Relaxed point defects in SrSn2O3 (Pcca)

Each is one defect in a periodic cell, named by the atoms that it adds and removes. Nearby atoms may have rearranged, and its site needn't be the most stable one. Unless it was free, the lattice is the bulk crystal's, which may come from another functional.

One interstitial Cu atom (CuO24Sn16Sr8, charge +3), loosely relaxed in r2SCAN+rVV10:
49
Lattice="5.6861 9.6403 0 5.6861 -9.6403 0 5.6861 0 -9.8311" pbc="T T T"
O 14.627 1.584 -9.382
O 10.901 7.873 -9.365
O 10.978 -1.605 -9.332
O 8.824 1.521 -9.304
Sn 10.66 -6.907 -9.065
Sn 9.315 -2.869 -8.976
Sn 9.206 6.888 -8.865
Sn 10.322 2.755 -8.668
Sr 7.058 -0.162 -8.648
Sr 12.769 0.1 -8.633
O 5.787 1.593 -7.471
O 8.513 -1.733 -7.378
O 14.201 -1.475 -7.379
Cu 8.532 4.755 -7.374
O 11.284 1.572 -7.281
Sr 4.277 0.113 -6.151
Sr 9.999 -0.183 -6.119
Sn 6.747 2.752 -6.072
Sn 7.843 6.89 -5.892
Sn 7.709 -2.849 -5.786
Sn 12.088 2.707 -5.695
O 8.119 -8.057 -5.365
O 11.828 -1.788 -5.376
O 6.06 -1.584 -5.431
O 8.246 1.512 -5.446
O 5.44 1.895 -4.668
O 8.924 7.973 -4.498
O 8.923 -1.702 -4.427
O 10.984 1.457 -4.334
Sn 9.32 -6.765 -4.065
Sn 10.587 -2.935 -3.995
Sn 4.95 -2.776 -4.028
Sn 9.331 2.695 -3.964
Sr 7.091 0.02 -3.785
Sr 12.832 -0.077 -3.6
O 11.355 -1.725 -2.46
O 5.675 -1.547 -2.468
O 2.962 1.569 -2.496
O 8.42 1.576 -2.428
Sr 9.912 -0.066 -1.299
Sr 4.273 0.014 -1.129
Sn 7.742 -6.925 -0.963
Sn 6.402 -2.798 -0.911
Sn 6.443 6.71 -0.916
Sn 7.743 2.882 -0.848
O 6.084 -8.167 -0.593
O 2.422 -1.694 -0.51
O 8.118 -1.678 -0.429
O 5.933 1.903 -0.253

One interstitial Cu atom (CuO24Sn16Sr8, charge -3), relaxed in r2SCAN+rVV10:
49
Lattice="5.6861 9.6403 0 5.6861 -9.6403 0 5.6861 0 -9.8311" pbc="T T T"
O 10.908 -1.587 -9.366
O 8.875 1.552 -9.33
O 14.564 1.574 -9.324
O 10.961 8.001 -9.323
Sn 9.245 -2.763 -8.974
Sn 10.534 -6.84 -8.892
Sn 9.282 6.795 -8.788
Sr 12.711 0.003 -8.691
Sr 7.095 0.03 -8.603
Sn 10.195 3.1 -8.593
O 8.522 -1.569 -7.379
O 14.207 -1.464 -7.371
O 11.355 1.631 -7.435
O 5.697 1.633 -7.328
Cu 8.528 4.668 -7.345
Sr 9.952 0.036 -6.164
Sn 6.835 3.085 -6.151
Sr 4.34 0.008 -6.062
Sn 12.212 2.806 -5.882
Sn 7.778 6.812 -5.941
Sn 7.802 -2.765 -5.785
O 8.172 -8.072 -5.434
O 6.139 -1.588 -5.385
O 11.777 -1.623 -5.428
O 8.169 1.555 -5.427
O 11.054 1.6 -4.549
O 8.893 7.905 -4.465
O 8.967 -1.565 -4.433
Sn 4.953 -2.893 -4.098
Sn 9.383 2.821 -4.093
Sn 10.631 -2.774 -4.028
Sn 9.401 -7.032 -3.929
O 4.891 0.97 -3.892
Sr 12.819 -0.016 -3.766
Sr 7.071 0.062 -3.551
O 5.685 -1.778 -2.46
O 11.359 -1.536 -2.463
O 8.785 1.584 -2.539
O 2.609 1.582 -2.393
Sr 4.302 0.061 -1.37
Sr 9.896 -0.038 -1.141
O 6.512 0.929 -1.056
Sn 7.651 2.592 -1.012
Sn 6.418 6.864 -0.905
Sn 7.672 -6.832 -0.841
Sn 6.409 -2.898 -0.819
O 2.398 -1.567 -0.498
O 5.996 -8.059 -0.391
O 8.155 -1.759 -0.434

One interstitial Cu atom (CuO24Sn16Sr8, charge -2, atomic moments summing to 0.4 μB), relaxed in r2SCAN+rVV10:
49
Lattice="5.6861 9.6403 0 5.6861 -9.6403 0 5.6861 0 -9.8311" pbc="T T T"
O 10.938 -1.517 -9.436
O 8.934 1.484 -9.412
O 10.955 8.05 -9.369
O 14.566 1.566 -9.313
Sn 9.272 -2.719 -9.059
Sn 10.474 2.791 -8.871
Sn 9.279 6.856 -8.891
Sn 10.54 -6.823 -8.842
Sr 7.1 0.036 -8.628
Sr 12.745 0.006 -8.607
Cu 8.528 4.479 -7.898
O 8.534 -1.57 -7.439
O 14.232 -1.535 -7.377
O 11.361 1.616 -7.352
O 5.73 1.637 -7.326
Sr 9.959 -0.004 -6.157
Sn 6.948 3.151 -6.243
Sr 4.309 0.026 -6.087
Sn 7.791 -2.806 -5.885
Sn 7.761 6.784 -5.898
Sn 12.131 2.788 -5.745
O 6.112 -1.623 -5.478
O 8.12 -8.071 -5.42
O 11.774 -1.592 -5.432
O 8.183 1.545 -5.428
O 8.929 -1.609 -4.506
O 8.925 7.919 -4.475
O 10.969 1.538 -4.411
Sn 4.965 -2.864 -4.101
Sn 10.614 -2.79 -4.061
Sn 9.401 -7.013 -3.954
Sn 9.27 2.759 -4.016
O 4.877 0.965 -3.873
Sr 7.073 0.007 -3.775
Sr 12.844 -0.04 -3.738
O 5.746 -1.693 -2.502
O 11.33 -1.537 -2.491
O 8.462 1.557 -2.44
O 2.594 1.663 -2.399
Sr 4.302 0.09 -1.441
Sr 9.939 0.041 -1.206
Sn 6.438 -2.825 -0.871
Sn 7.719 2.779 -0.862
Sn 6.421 6.888 -0.945
Sn 7.702 -6.788 -0.794
O 2.398 -1.52 -0.574
O 8.14 -1.616 -0.463
O 6.01 -7.985 -0.391
O 6.053 1.602 -0.448

One interstitial Cu atom (CuO24Sn16Sr8, charge +2, atomic moments summing to 0.8 μB), loosely relaxed in r2SCAN+rVV10:
49
Lattice="5.6861 9.6403 0 5.6861 -9.6403 0 5.6861 0 -9.8311" pbc="T T T"
O 14.612 1.567 -9.391
O 10.904 7.911 -9.354
O 10.967 -1.609 -9.328
O 8.836 1.515 -9.307
Sn 10.646 -6.902 -9.089
Sn 9.291 -2.856 -8.947
Sn 9.216 6.897 -8.874
Sr 7.062 -0.134 -8.651
Sn 10.346 2.744 -8.662
Sr 12.759 0.083 -8.627
O 5.757 1.585 -7.485
O 8.521 -1.663 -7.379
O 14.204 -1.481 -7.378
Cu 8.564 4.754 -7.371
O 11.306 1.563 -7.268
Sr 9.992 -0.15 -6.102
Sr 4.288 0.093 -6.146
Sn 6.719 2.748 -6.08
Sn 7.835 6.893 -5.883
Sn 7.743 -2.85 -5.814
Sn 12.093 2.725 -5.669
O 8.128 -8.076 -5.361
O 11.828 -1.75 -5.394
O 6.074 -1.597 -5.435
O 8.226 1.51 -5.446
O 5.437 1.856 -4.657
O 8.931 7.975 -4.499
O 8.939 -1.69 -4.42
O 10.964 1.461 -4.315
Sn 9.332 -6.788 -4.071
Sn 10.609 -2.914 -4.004
Sn 4.964 -2.797 -4.032
Sn 9.3 2.7 -3.954
Sr 7.09 -0.004 -3.792
Sr 12.83 -0.065 -3.614
O 11.362 -1.696 -2.461
O 5.676 -1.547 -2.468
O 2.975 1.55 -2.501
O 8.395 1.551 -2.421
Sr 9.909 -0.06 -1.299
Sr 4.275 -0.004 -1.129
Sn 7.76 -6.935 -0.969
Sn 6.392 -2.805 -0.906
Sn 6.429 6.735 -0.91
Sn 7.724 2.859 -0.85
O 6.094 -8.171 -0.608
O 2.414 -1.679 -0.511
O 8.113 -1.672 -0.429
O 5.934 1.861 -0.264

One interstitial P atom (O24PSn16Sr8, charge -3), loosely relaxed in r2SCAN+rVV10:
49
Lattice="5.6861 9.6403 0 5.6861 -9.6403 0 5.6861 0 -9.8311" pbc="T T T"
O 10.949 -1.588 -9.457
O 8.947 1.568 -9.47
O 14.522 1.435 -9.35
O 11.073 8.181 -9.364
Sn 9.268 -2.716 -9.017
Sn 10.633 2.697 -9.046
Sn 10.467 -6.767 -8.847
Sn 9.436 6.729 -8.817
Sr 12.773 -0.17 -8.59
Sr 7.122 0.139 -8.604
P 12.791 -4.782 -7.834
O 8.507 -1.531 -7.42
O 11.386 1.526 -7.439
O 14.29 -1.714 -7.258
O 5.625 1.707 -7.275
Sr 9.944 0.007 -6.173
Sr 4.263 0.006 -6.027
Sn 6.562 3.123 -5.956
Sn 7.748 -2.763 -5.863
Sn 12.144 2.77 -5.891
Sn 7.646 6.514 -5.945
O 8.099 -8.074 -5.477
O 11.717 -1.652 -5.527
O 6.106 -1.558 -5.46
O 8.173 1.668 -5.514
O 8.924 -1.577 -4.505
O 10.973 1.599 -4.521
Sn 10.606 -2.784 -4.077
Sn 9.292 2.795 -4.067
Sn 9.304 -6.93 -3.991
Sn 4.892 -2.691 -3.971
O 5.037 1.276 -3.983
O 3.527 -1.201 -3.914
Sr 12.795 -0.063 -3.81
Sr 7.093 0.075 -3.798
O 5.978 -1.636 -2.452
O 11.328 -1.539 -2.512
O 8.587 1.533 -2.506
O 2.572 1.63 -2.466
Sr 4.26 -0.015 -1.596
Sr 9.936 -0.029 -1.165
Sn 7.716 -6.757 -0.874
Sn 6.484 -2.915 -0.862
Sn 7.769 2.679 -0.905
Sn 6.452 6.943 -0.91
O 2.436 -1.484 -0.529
O 6.104 1.452 -0.54
O 6.011 -7.897 -0.377
O 8.199 -1.793 -0.35

One interstitial P atom (O24PSn16Sr8, charge -1), loosely relaxed in r2SCAN+rVV10:
49
Lattice="5.6861 9.6403 0 5.6861 -9.6403 0 5.6861 0 -9.8311" pbc="T T T"
O 10.954 -1.845 -9.446
O 8.96 1.317 -9.364
O 10.99 7.857 -9.397
O 14.595 1.284 -9.323
Sn 10.593 -6.999 -9.171
Sn 10.65 2.541 -9.125
Sn 9.299 -2.98 -8.874
Sn 9.382 6.627 -8.765
Sr 12.719 -0.322 -8.617
Sr 7.07 -0.215 -8.644
O 11.452 1.487 -7.472
O 5.738 1.575 -7.493
O 8.614 -1.645 -7.349
P 11.955 -4.662 -7.182
O 14.243 -1.752 -7.241
Sr 4.165 0.117 -6.166
Sr 9.901 0.097 -6.162
Sn 6.494 2.863 -6.092
Sn 12.118 2.851 -5.986
Sn 7.76 -2.669 -5.704
Sn 7.628 6.662 -5.743
O 11.762 -1.481 -5.464
O 6.125 -1.363 -5.513
O 8.116 -7.883 -5.405
O 8.126 1.838 -5.429
O 5.331 1.967 -4.645
O 10.965 1.733 -4.549
O 8.922 -1.381 -4.387
Sn 10.596 -2.675 -4.089
Sn 4.88 -2.518 -4.066
Sn 9.248 -6.664 -4.033
O 3.702 -0.847 -3.911
Sn 9.335 2.891 -3.946
Sr 12.805 0.117 -3.71
Sr 6.976 0.192 -3.727
O 11.465 -1.579 -2.498
O 8.628 1.53 -2.485
O 2.939 1.69 -2.469
O 6.005 -1.645 -2.446
Sr 4.193 -0.264 -1.393
Sr 9.853 -0.263 -1.241
Sn 6.495 -3.025 -0.961
Sn 6.464 6.721 -0.996
Sn 2.108 2.643 -0.8
Sn 7.786 2.566 -0.828
O 6.12 -8.3 -0.598
O 6.126 1.269 -0.61
O 2.44 -1.79 -0.466
O 8.178 -1.939 -0.336

One interstitial P atom (O24PSn16Sr8, charge +1), loosely relaxed in r2SCAN+rVV10:
49
Lattice="5.6861 9.6403 0 5.6861 -9.6403 0 5.6861 0 -9.8311" pbc="T T T"
O 10.955 -1.499 -9.416
O 9 1.556 -9.433
O 14.671 1.593 -9.356
O 11.01 8.059 -9.427
Sn 9.293 -2.768 -9.136
Sn 10.639 2.791 -8.955
Sn 9.326 6.863 -9.003
Sn 10.566 -6.787 -8.85
Sr 7.158 -0.029 -8.74
Sr 12.848 0.017 -8.656
O 8.49 -1.657 -7.513
O 14.286 -1.577 -7.401
O 11.39 1.56 -7.388
O 5.934 1.566 -7.128
P 7.093 2.556 -6.506
Sr 10.012 -0.166 -6.306
Sr 4.348 -0.044 -6.068
Sn 7.736 -2.909 -5.984
Sn 7.834 6.786 -5.904
Sn 12.099 2.688 -5.79
O 8.041 1.503 -5.632
O 11.809 -1.693 -5.483
O 8.102 -8.186 -5.414
O 6.091 -1.716 -5.437
O 8.941 -1.73 -4.616
O 10.895 1.42 -4.485
O 8.957 7.963 -4.476
Sn 10.611 -2.875 -4.148
Sn 9.324 2.711 -4.087
Sn 6.146 3.454 -4.12
Sn 9.118 -7.019 -4.001
Sn 4.94 -2.888 -4.027
O 5.159 1.398 -4.001
Sr 7.164 -0.16 -3.774
Sr 12.783 -0.175 -3.722
O 8.535 1.524 -2.562
O 5.72 -1.654 -2.505
O 11.275 -1.695 -2.546
O 2.583 1.586 -2.446
Sr 4.341 0.093 -1.399
Sr 9.995 0.021 -1.244
Sn 7.799 2.808 -0.97
Sn 6.447 6.815 -0.967
Sn 6.463 -2.772 -0.88
Sn 7.765 -6.801 -0.811
O 2.43 -1.545 -0.663
O 8.152 -1.555 -0.532
O 6.149 1.629 -0.497
O 6.054 -7.936 -0.347

One interstitial P atom (O24PSn16Sr8, charge +3), loosely relaxed in r2SCAN+rVV10:
49
Lattice="5.6861 9.6403 0 5.6861 -9.6403 0 5.6861 0 -9.8311" pbc="T T T"
O 8.987 1.605 -9.401
O 10.94 8.042 -9.354
O 10.928 -1.601 -9.332
O 14.696 1.632 -9.339
Sn 9.27 6.755 -9.122
Sn 9.221 -2.815 -9.041
Sn 10.697 2.781 -9.01
Sn 10.614 -6.718 -8.938
Sr 7.145 0.021 -8.699
Sr 12.826 -0.04 -8.71
O 14.127 -1.792 -7.46
O 8.44 -1.64 -7.462
O 11.427 1.538 -7.442
O 5.924 1.631 -7.105
Sr 4.292 -0.241 -6.277
Sr 9.962 -0.101 -6.32
Sn 7.698 -2.889 -5.943
Sn 12.2 2.691 -5.889
Sn 7.683 6.818 -5.884
P 6.474 2.097 -5.712
O 8.237 -8.161 -5.452
O 11.745 -1.637 -5.467
O 7.89 1.427 -5.498
O 6.061 -1.719 -5.353
O 5.505 1.387 -4.656
O 8.913 -1.67 -4.57
O 8.877 7.899 -4.574
O 10.936 1.481 -4.545
Sn 6.715 4.411 -4.24
Sn 9.343 -6.951 -4.137
Sn 10.557 -2.736 -4.086
Sn 9.346 2.686 -4.078
Sn 4.878 -2.932 -4.025
Sr 12.823 -0.059 -3.738
Sr 7.197 -0.288 -3.548
O 2.911 1.577 -2.557
O 5.575 -1.728 -2.458
O 11.299 -1.605 -2.53
O 8.586 1.534 -2.545
Sr 4.278 -0.026 -1.223
Sr 10.015 0.038 -1.186
Sn 7.818 2.78 -0.956
Sn 7.859 -6.814 -0.936
Sn 6.381 -2.86 -0.853
Sn 6.417 6.845 -0.933
O 2.381 -1.557 -0.578
O 8.102 -1.614 -0.615
O 6.171 1.558 -0.572
O 6.113 -7.917 -0.404

One interstitial P atom (O24PSn16Sr8, charge -2, atomic moments summing to 0.6 μB), loosely relaxed in r2SCAN+rVV10:
49
Lattice="5.6861 9.6403 0 5.6861 -9.6403 0 5.6861 0 -9.8311" pbc="T T T"
O 10.919 -1.671 -9.407
O 8.925 1.462 -9.444
O 11.018 8.029 -9.388
O 14.562 1.392 -9.316
Sn 10.602 2.651 -9.085
Sn 10.553 -6.874 -8.996
Sn 9.271 -2.83 -8.902
Sn 9.377 6.7 -8.811
Sr 12.736 -0.217 -8.56
Sr 7.083 -0.016 -8.636
P 12.909 -4.768 -7.722
O 11.365 1.534 -7.455
O 8.512 -1.571 -7.364
O 5.696 1.66 -7.384
O 14.306 -1.716 -7.249
Sr 9.882 0.07 -6.156
Sr 4.228 0.076 -6.118
Sn 12.092 2.826 -5.939
Sn 6.467 2.959 -5.905
Sn 7.663 6.575 -5.867
Sn 7.736 -2.717 -5.753
O 8.083 -7.976 -5.479
O 11.71 -1.548 -5.55
O 6.097 -1.472 -5.45
O 8.108 1.72 -5.411
O 5.252 1.735 -4.477
O 10.956 1.674 -4.525
O 8.913 -1.475 -4.427
Sn 9.239 -6.779 -4.062
Sn 10.618 -2.714 -4.116
Sn 4.848 -2.572 -3.984
Sn 9.285 2.844 -3.996
O 3.67 -0.918 -3.88
Sr 12.806 0.021 -3.802
Sr 7.013 0.122 -3.731
O 11.398 -1.549 -2.519
O 8.583 1.54 -2.473
O 2.789 1.651 -2.506
O 5.97 -1.639 -2.41
Sr 4.205 -0.143 -1.437
Sr 9.88 -0.132 -1.203
Sn 6.437 6.834 -0.955
Sn 7.745 -6.864 -0.885
Sn 6.454 -2.952 -0.852
Sn 7.765 2.635 -0.847
O 6.099 1.38 -0.559
O 6.053 -8.085 -0.503
O 2.43 -1.651 -0.474
O 8.159 -1.82 -0.334

One interstitial P atom (O24PSn16Sr8, atomic moments summing to 0.6 μB), loosely relaxed in r2SCAN+rVV10:
49
Lattice="5.6861 9.6403 0 5.6861 -9.6403 0 5.6861 0 -9.8311" pbc="T T T"
O 14.637 1.637 -9.353
O 8.958 1.653 -9.39
O 10.964 -1.532 -9.339
O 10.984 8.141 -9.293
Sn 9.275 -2.743 -8.993
Sn 9.303 6.842 -9.026
Sn 10.618 -6.773 -8.901
Sn 10.625 2.835 -8.905
Sr 7.161 0.099 -8.613
Sr 12.82 0.062 -8.645
O 8.5 -1.586 -7.398
O 14.196 -1.589 -7.441
O 11.342 1.556 -7.363
O 5.721 1.662 -7.325
P 8.009 4.766 -7.085
Sr 4.347 -0.08 -6.201
Sr 9.974 -0.086 -6.134
Sn 7.736 6.851 -5.985
Sn 7.78 -2.87 -5.879
Sn 12.148 2.682 -5.768
Sn 6.496 2.757 -5.715
O 8.138 -8.218 -5.445
O 11.774 -1.777 -5.396
O 6.097 -1.707 -5.392
O 8.138 1.493 -5.389
O 8.896 7.809 -4.57
O 8.952 -1.716 -4.469
O 5.271 1.403 -4.391
O 11 1.439 -4.41
Sn 9.307 -6.973 -4.093
Sn 4.953 -2.933 -4.037
Sn 9.33 2.694 -4.019
Sn 10.587 -2.908 -3.943
Sr 7.139 -0.121 -3.684
Sr 12.846 -0.128 -3.692
O 5.611 -1.651 -2.477
O 2.811 1.54 -2.491
O 8.505 1.516 -2.457
O 11.33 -1.613 -2.449
Sr 4.314 0.059 -1.231
Sr 9.996 0.053 -1.195
Sn 7.789 -6.815 -0.949
Sn 6.414 -2.788 -0.863
Sn 7.783 2.803 -0.934
Sn 6.439 6.9 -0.83
O 8.108 -1.568 -0.525
O 2.433 -1.499 -0.518
O 6.108 1.63 -0.474
O 6.102 -7.965 -0.45

One interstitial P atom (O24PSn16Sr8, charge +2, atomic moments summing to 0.5 μB), loosely relaxed in r2SCAN+rVV10:
49
Lattice="5.6861 9.6403 0 5.6861 -9.6403 0 5.6861 0 -9.8311" pbc="T T T"
O 8.997 1.666 -9.436
O 14.697 1.714 -9.365
O 10.952 -1.543 -9.314
O 10.921 8.148 -9.265
Sn 14.938 -2.805 -9.124
Sn 9.261 -2.792 -9.03
Sn 10.699 2.819 -8.988
Sn 10.64 -6.708 -8.898
Sr 12.857 0.042 -8.727
Sr 7.21 0.052 -8.688
O 14.047 -1.758 -7.477
O 8.456 -1.655 -7.45
O 11.404 1.542 -7.437
O 5.884 1.537 -7.153
Sr 4.311 -0.34 -6.312
Sr 10.022 -0.178 -6.275
Sn 7.748 -2.895 -5.893
Sn 12.197 2.655 -5.855
Sn 7.66 6.755 -5.889
P 6.485 1.988 -5.767
O 7.883 1.286 -5.587
O 8.246 -8.218 -5.494
O 6.067 -1.775 -5.33
O 11.721 -1.753 -5.343
O 5.501 1.292 -4.703
O 8.905 -1.622 -4.552
O 8.89 7.858 -4.581
O 10.961 1.43 -4.537
Sn 6.444 4.325 -4.531
Sn 9.365 -7.003 -4.197
Sn 9.349 2.702 -4.116
Sn 4.869 -2.96 -3.999
Sn 10.469 -2.776 -3.88
Sr 12.852 -0.123 -3.755
Sr 7.199 -0.28 -3.543
O 2.914 1.568 -2.587
O 8.582 1.562 -2.563
O 5.561 -1.711 -2.444
O 11.351 -1.534 -2.422
Sr 4.293 0.013 -1.216
Sr 10.041 0.116 -1.182
Sn 7.861 -6.787 -0.986
Sn 7.811 2.851 -1.017
Sn 6.398 -2.805 -0.838
Sn 6.415 6.902 -0.845
O 8.105 -1.531 -0.643
O 6.168 1.629 -0.576
O 2.421 -1.531 -0.546
O 6.137 -7.886 -0.395

One interstitial Ag atom (AgO24Sn16Sr8, charge +1), loosely relaxed in r2SCAN+rVV10:
49
Lattice="5.6861 9.6403 0 5.6861 -9.6403 0 5.6861 0 -9.8311" pbc="T T T"
O 10.921 -1.781 -9.397
O 14.61 1.392 -9.375
O 10.885 7.768 -9.394
O 8.913 1.381 -9.302
Sn 10.619 -7.007 -9.187
Sn 10.59 2.661 -9.042
Sn 9.26 -2.949 -8.842
Sn 9.194 6.794 -8.797
Sr 7.003 -0.233 -8.651
Sr 12.688 -0.125 -8.651
O 5.721 1.551 -7.527
O 11.419 1.594 -7.429
O 8.556 -1.618 -7.34
O 14.252 -1.484 -7.327
Ag 7.932 4.827 -7.271
Sr 9.893 0.119 -6.182
Sr 4.16 0.239 -6.152
Sn 6.564 2.789 -6.107
Sn 12.096 2.911 -5.901
Sn 7.746 -2.668 -5.704
Sn 7.776 7.119 -5.67
O 6.059 -1.387 -5.457
O 11.779 -1.364 -5.407
O 8.122 1.668 -5.401
O 8.096 -7.835 -5.319
O 5.337 1.953 -4.656
O 10.931 1.753 -4.501
O 8.923 -1.416 -4.366
O 8.928 8.3 -4.357
Sn 10.606 -2.675 -4.121
Sn 4.921 -2.647 -4.121
Sn 9.292 -6.649 -3.981
Sn 9.261 2.879 -3.978
Sr 6.998 0.17 -3.711
Sr 12.684 0.232 -3.603
O 5.74 -1.588 -2.493
O 11.42 -1.631 -2.489
O 2.999 1.625 -2.453
O 8.566 1.575 -2.461
Sr 9.826 -0.215 -1.284
Sr 4.156 -0.197 -1.221
Sn 6.381 -2.936 -0.976
Sn 6.405 6.654 -0.998
Sn 7.747 2.675 -0.85
Sn 2.106 2.645 -0.826
O 6.109 -8.305 -0.654
O 6.061 1.423 -0.565
O 2.38 -1.838 -0.432
O 8.08 -1.823 -0.402

One interstitial Ag atom (AgO24Sn16Sr8, charge +3), loosely relaxed in r2SCAN+rVV10:
49
Lattice="5.6861 9.6403 0 5.6861 -9.6403 0 5.6861 0 -9.8311" pbc="T T T"
O 14.604 1.704 -9.408
O 10.903 8.041 -9.36
O 10.96 -1.558 -9.301
O 8.842 1.521 -9.312
Sn 9.296 -2.856 -9.025
Sn 14.905 -2.649 -8.969
Sn 10.638 -6.843 -8.931
Sn 10.362 2.711 -8.667
Sr 7.08 -0.096 -8.598
Sr 12.803 0.156 -8.634
O 8.466 -1.8 -7.399
O 14.155 -1.502 -7.405
O 5.697 1.554 -7.37
Ag 8.77 4.676 -7.414
O 11.267 1.514 -7.256
Sr 9.985 -0.286 -6.139
Sr 4.284 -0.032 -6.09
Sn 6.617 2.639 -5.879
Sn 7.808 6.826 -5.932
Sn 7.696 -2.974 -5.822
Sn 12.055 2.618 -5.642
O 8.086 -8.166 -5.365
O 11.795 -1.884 -5.366
O 6.052 -1.733 -5.377
O 8.181 1.372 -5.436
O 8.91 -1.832 -4.466
O 5.358 1.665 -4.504
O 8.903 7.844 -4.506
O 10.941 1.344 -4.306
Sn 9.269 -6.88 -4.043
Sn 10.569 -3.013 -3.963
Sn 4.92 -2.907 -3.978
Sn 9.282 2.612 -4.024
Sr 7.135 -0.154 -3.719
Sr 12.836 -0.189 -3.617
O 11.292 -1.727 -2.459
O 2.853 1.521 -2.474
O 5.62 -1.636 -2.431
O 8.37 1.578 -2.44
Sr 9.97 0.066 -1.304
Sr 4.272 0.028 -1.156
Sn 7.732 -6.912 -0.939
Sn 7.708 2.926 -0.894
Sn 6.383 6.771 -0.876
Sn 6.416 -2.762 -0.837
O 6.067 -8.071 -0.477
O 2.391 -1.657 -0.519
O 8.108 -1.536 -0.499
O 5.941 1.905 -0.267

One interstitial Ag atom (AgO24Sn16Sr8, charge -3), loosely relaxed in r2SCAN+rVV10:
49
Lattice="5.6861 9.6403 0 5.6861 -9.6403 0 5.6861 0 -9.8311" pbc="T T T"
O 10.948 -1.445 -9.396
O 8.986 1.548 -9.397
O 14.57 1.581 -9.39
O 11.011 8.197 -9.355
Sn 9.315 -2.711 -9.059
Sn 10.536 -6.789 -8.854
Sn 10.605 2.775 -8.923
Sn 9.321 6.876 -8.919
Sr 12.818 -0.012 -8.619
Sr 7.144 0.106 -8.583
Ag 12.983 -4.789 -8.288
O 8.517 -1.591 -7.427
O 11.41 1.582 -7.356
O 14.295 -1.533 -7.348
O 5.616 1.603 -7.324
Sr 10.007 -0.072 -6.177
Sn 6.766 3.057 -6.159
Sr 4.341 -0.03 -6.028
Sn 7.806 -2.853 -5.869
Sn 7.793 6.764 -5.9
Sn 12.172 2.75 -5.734
O 8.167 1.454 -5.475
O 8.153 -8.104 -5.409
O 6.138 -1.669 -5.432
O 11.816 -1.627 -5.401
O 8.98 -1.66 -4.512
O 10.98 1.498 -4.434
O 8.958 7.961 -4.396
Sn 9.255 2.701 -4.11
Sn 9.451 -7.004 -3.968
Sn 4.959 -2.881 -4.026
Sn 10.658 -2.834 -4.031
O 4.942 0.981 -3.836
Sr 7.113 -0.071 -3.742
Sr 12.87 -0.067 -3.717
O 5.762 -1.699 -2.457
O 11.356 -1.559 -2.471
O 8.502 1.535 -2.494
O 2.619 1.654 -2.396
Sr 4.324 0.077 -1.443
Sr 9.984 0.058 -1.214
Sn 7.75 2.77 -0.942
Sn 6.453 6.946 -0.858
Sn 7.761 -6.77 -0.801
Sn 6.431 -2.862 -0.759
O 8.159 -1.601 -0.499
O 2.426 -1.442 -0.541
O 6.102 1.575 -0.475
O 6.051 -7.929 -0.391

One interstitial Ag atom (AgO24Sn16Sr8, charge -2, atomic moments summing to 0.4 μB), loosely relaxed in r2SCAN+rVV10:
49
Lattice="5.6861 9.6403 0 5.6861 -9.6403 0 5.6861 0 -9.8311" pbc="T T T"
O 10.961 -1.468 -9.385
O 8.983 1.571 -9.41
O 14.571 1.588 -9.39
O 11.008 8.175 -9.351
Sn 9.297 -2.694 -9.052
Sn 10.528 -6.788 -8.85
Sn 10.605 2.789 -8.916
Sn 9.331 6.89 -8.931
Sr 12.816 0.014 -8.606
Sr 7.146 0.112 -8.603
Ag 13.154 -4.945 -8.294
O 8.513 -1.574 -7.426
O 11.395 1.59 -7.352
O 14.265 -1.568 -7.349
O 5.62 1.6 -7.321
Sr 10 -0.06 -6.174
Sn 6.735 3.027 -6.138
Sr 4.335 -0.044 -6.043
Sn 7.808 -2.844 -5.879
Sn 7.786 6.779 -5.853
Sn 12.173 2.745 -5.742
O 8.161 1.496 -5.494
O 8.145 -8.119 -5.417
O 6.131 -1.684 -5.418
O 11.801 -1.634 -5.409
O 8.966 -1.653 -4.507
O 10.975 1.506 -4.427
O 8.956 7.931 -4.409
Sn 9.263 2.715 -4.102
Sn 9.438 -7.025 -3.971
Sn 4.974 -2.88 -4.007
Sn 10.641 -2.826 -4.023
O 4.937 0.967 -3.855
Sr 7.111 -0.056 -3.743
Sr 12.862 -0.065 -3.716
O 11.348 -1.558 -2.472
O 8.506 1.554 -2.499
O 5.764 -1.698 -2.445
O 2.616 1.647 -2.403
Sr 4.328 0.092 -1.43
Sr 9.986 0.069 -1.218
Sn 7.75 2.785 -0.938
Sn 6.455 6.937 -0.875
Sn 7.748 -6.772 -0.822
Sn 6.456 -2.826 -0.774
O 8.163 -1.582 -0.481
O 2.43 -1.453 -0.549
O 6.099 1.596 -0.469
O 6.04 -7.916 -0.392

One interstitial Ag atom (AgO24Sn16Sr8, atomic moments summing to 0.5 μB), relaxed in r2SCAN+rVV10:
49
Lattice="5.6861 9.6403 0 5.6861 -9.6403 0 5.6861 0 -9.8311" pbc="T T T"
O 10.956 -1.56 -9.341
O 8.945 1.558 -9.341
O 14.622 1.58 -9.346
O 10.963 8.06 -9.344
Sn 10.624 -6.859 -8.936
Sn 9.286 -2.787 -8.922
Sn 10.613 2.785 -8.916
Sn 9.276 6.857 -8.94
Ag 12.796 -4.823 -8.8
Sr 7.102 -0.012 -8.587
Sr 12.799 0.011 -8.586
O 8.523 -1.593 -7.355
O 14.23 -1.595 -7.37
O 5.667 1.587 -7.369
O 11.375 1.587 -7.352
Sr 4.265 -0.005 -6.119
Sr 9.95 -0.004 -6.131
Sn 7.776 -2.795 -5.782
Sn 6.451 2.801 -5.817
Sn 12.124 2.788 -5.778
Sn 7.759 6.83 -5.817
O 8.121 -8.056 -5.389
O 6.093 -1.594 -5.389
O 11.779 -1.587 -5.405
O 8.12 1.58 -5.407
O 8.939 -1.587 -4.417
O 5.28 1.58 -4.424
O 10.959 1.577 -4.415
O 8.933 8.047 -4.426
Sn 9.296 -6.85 -4.024
Sn 4.919 -2.798 -4.022
Sn 10.624 -2.79 -4.021
Sn 9.274 2.783 -4.025
Sr 7.105 -0.001 -3.694
Sr 12.797 -0.008 -3.693
O 11.377 -1.585 -2.452
O 8.519 1.584 -2.453
O 5.679 -1.59 -2.448
O 2.848 1.584 -2.448
Sr 4.266 -0.001 -1.214
Sr 9.951 0.002 -1.228
Sn 7.787 -6.889 -0.863
Sn 6.429 -2.753 -0.861
Sn 7.769 2.789 -0.881
Sn 6.443 6.85 -0.882
O 6.094 -8.055 -0.477
O 2.433 -1.582 -0.461
O 8.122 -1.584 -0.478
O 6.094 1.582 -0.457
